Relaxed surfaces of HfPd3 (P63/mmc)

Miller indices refer to the conventional cell with roughly a = 5.6 Å, c = 9.2 Å. A slab's termination, or an adsorbate's site, needn't be the most stable one. Unless it was free, the lattice is the bulk crystal's, which may come from another functional.

A (0001) slab (4 Hf and 12 Pd atoms), relaxed in RPBE with the first 8 atoms held:
16
Lattice="5.713 0 0 -2.8565 4.9476 0 0 0 22.0331" pbc="T T F"
Hf 0 0 9.844
Pd 2.857 0 9.844
Pd -1.428 2.474 9.844
Pd 1.428 2.474 9.844
Pd 1.447 0.835 12.189
Pd 4.266 0.835 12.189
Hf 0 3.298 12.189
Pd 2.857 3.277 12.189
Pd 0 1.623 7.534
Pd -1.451 4.136 7.534
Pd 1.451 4.136 7.534
Hf 2.857 1.649 7.637
Hf 0 0 14.339
Pd -1.397 2.492 14.507
Pd 1.397 2.492 14.507
Pd 0 4.911 14.507

A (0001) slab (4 Hf and 12 Pd atoms), relaxed in RPBE with the first 8 atoms held:
16
Lattice="5.713 0 0 -2.8565 4.9476 0 0 0 22.0331" pbc="T T F"
Pd 0 1.623 6.284
Pd -1.451 4.136 6.284
Pd 1.451 4.136 6.284
Hf 2.857 1.649 6.387
Hf 0 0 8.594
Pd 2.857 0 8.594
Pd -1.428 2.474 8.594
Pd 1.428 2.474 8.594
Pd 1.448 0.836 10.924
Pd 4.265 0.836 10.924
Pd 2.857 3.276 10.924
Hf 0 3.298 11.105
Hf 0 0 13.073
Pd -1.408 2.486 13.312
Pd 1.408 2.486 13.312
Pd 0 4.924 13.312

A (0001) slab (4 Hf and 12 Pd atoms), relaxed in RPBE with the first 8 atoms held:
16
Lattice="5.713 0 0 -2.8565 4.9476 0 0 0 22.0331" pbc="T T F"
Pd -1.397 2.492 6.276
Pd 1.397 2.492 6.276
Pd 0 4.911 6.276
Hf 0 0 6.445
Pd 1.447 0.835 8.594
Pd 4.266 0.835 8.594
Hf 0 3.298 8.594
Pd 2.857 3.277 8.594
Pd -1.427 2.474 10.949
Pd 1.427 2.474 10.949
Pd 0 4.946 10.949
Hf 0 0 11.002
Hf 2.857 1.649 13.153
Pd 0 1.626 13.276
Pd -1.449 4.135 13.276
Pd 1.449 4.135 13.276

A (0001) slab with H added as an adsorbate (1 H, 4 Hf and 12 Pd atoms), relaxed in RPBE with the first 8 atoms held:
17
Lattice="5.713 0 0 -2.8565 4.9476 0 0 0 22.0331" pbc="T T F"
Pd 0 1.623 6.284
Pd -1.451 4.136 6.284
Pd 1.451 4.136 6.284
Hf 2.857 1.649 6.387
Hf 0 0 8.594
Pd 2.857 0 8.594
Pd -1.428 2.474 8.594
Pd 1.428 2.474 8.594
Pd 1.452 0.839 10.94
Pd 4.261 0.839 10.94
Pd 2.857 3.27 10.94
Hf 0 3.298 11.019
Hf 0 0 13.046
Pd -1.409 2.485 13.322
Pd 1.409 2.485 13.322
Pd 0 4.925 13.322
H 0 3.298 14.243

A (0001) slab with H added as an adsorbate (1 H, 4 Hf and 12 Pd atoms), relaxed in RPBE with the first 8 atoms held:
17
Lattice="5.713 0 0 -2.8565 4.9476 0 0 0 22.0331" pbc="T T F"
Pd -1.397 2.492 6.276
Pd 1.397 2.492 6.276
Pd 0 4.911 6.276
Hf 0 0 6.445
Pd 1.447 0.835 8.594
Pd 4.266 0.835 8.594
Hf 0 3.298 8.594
Pd 2.857 3.277 8.594
Hf 0 0 10.96
Pd -1.427 2.475 10.962
Pd 1.427 2.475 10.962
Pd 0 4.946 10.962
Hf 2.857 1.649 13.124
Pd 0 1.627 13.308
Pd -1.447 4.134 13.308
Pd 1.447 4.134 13.308
H -2.857 4.947 14.226

A (0001) slab with H added as an adsorbate (1 H, 4 Hf and 12 Pd atoms), relaxed in RPBE with the first 8 atoms held:
17
Lattice="5.713 0 0 -2.8565 4.9476 0 0 0 22.0331" pbc="T T F"
Pd -1.397 2.492 6.276
Pd 1.397 2.492 6.276
Pd 0 4.911 6.276
Hf 0 0 6.445
Pd 1.447 0.835 8.594
Pd 4.266 0.835 8.594
Hf 0 3.298 8.594
Pd 2.857 3.277 8.594
Pd 2.864 0.001 10.952
Pd 1.425 2.475 10.981
Pd 4.288 2.467 10.952
Hf -2.847 4.942 10.96
Hf 2.876 1.638 13.145
Pd -1.429 4.123 13.249
Pd 0.034 1.627 13.298
Pd 1.464 4.104 13.298
H 4.713 0.577 14.328

A (0001) slab with CO added as an adsorbate (1 C, 4 Hf, 1 O and 12 Pd atoms), relaxed in RPBE with the first 8 atoms held:
18
Lattice="5.713 0 0 -2.8565 4.9476 0 0 0 22.0331" pbc="T T F"
Pd -1.397 2.492 6.276
Pd 1.397 2.492 6.276
Pd 0 4.911 6.276
Hf 0 0 6.445
Pd 1.447 0.835 8.594
Pd 4.266 0.835 8.594
Hf 0 3.298 8.594
Pd 2.857 3.277 8.594
Pd -1.413 2.465 10.954
Pd 1.443 2.464 10.957
Hf -2.855 4.946 10.958
Pd 0.015 4.938 10.954
Hf 2.79 1.687 13.233
Pd -1.492 4.159 13.212
Pd -0.076 1.662 13.309
Pd 1.379 4.181 13.308
C 1.377 2.497 14.902
O 0.948 2.746 15.971

A (0001) slab with CO added as an adsorbate (1 C, 4 Hf, 1 O and 12 Pd atoms), relaxed in RPBE with the first 8 atoms held:
18
Lattice="5.713 0 0 -2.8565 4.9476 0 0 0 22.0331" pbc="T T F"
Pd 0 1.623 6.284
Pd -1.451 4.136 6.284
Pd 1.451 4.136 6.284
Hf 2.857 1.649 6.387
Hf 0 0 8.594
Pd 2.857 0 8.594
Pd -1.428 2.474 8.594
Pd 1.428 2.474 8.594
Pd 1.445 0.831 10.928
Pd 4.262 0.833 10.934
Pd 2.855 3.27 10.934
Hf 0.007 3.299 11.039
Hf 0.059 0.03 13.149
Pd -1.353 2.513 13.246
Pd 2.943 0.022 13.33
Pd 1.494 2.53 13.328
C 1.448 0.832 14.876
O 1.832 1.054 15.968

A (0001) slab with CO added as an adsorbate (1 C, 4 Hf, 1 O and 12 Pd atoms), relaxed in RPBE with the first 8 atoms held:
18
Lattice="5.713 0 0 -2.8565 4.9476 0 0 0 22.0331" pbc="T T F"
Pd 0 1.623 6.284
Pd -1.451 4.136 6.284
Pd 1.451 4.136 6.284
Hf 2.857 1.649 6.387
Hf 0 0 8.594
Pd 2.857 0 8.594
Pd -1.428 2.474 8.594
Pd 1.428 2.474 8.594
Pd 1.449 0.836 10.921
Pd 4.265 0.836 10.921
Pd 2.857 3.275 10.921
Hf 0 3.298 11.067
Hf 0 0 13.149
Pd -1.412 2.483 13.274
Pd 1.412 2.483 13.274
Pd 0 4.929 13.274
C 0 0 15.482
O 0 0 16.632
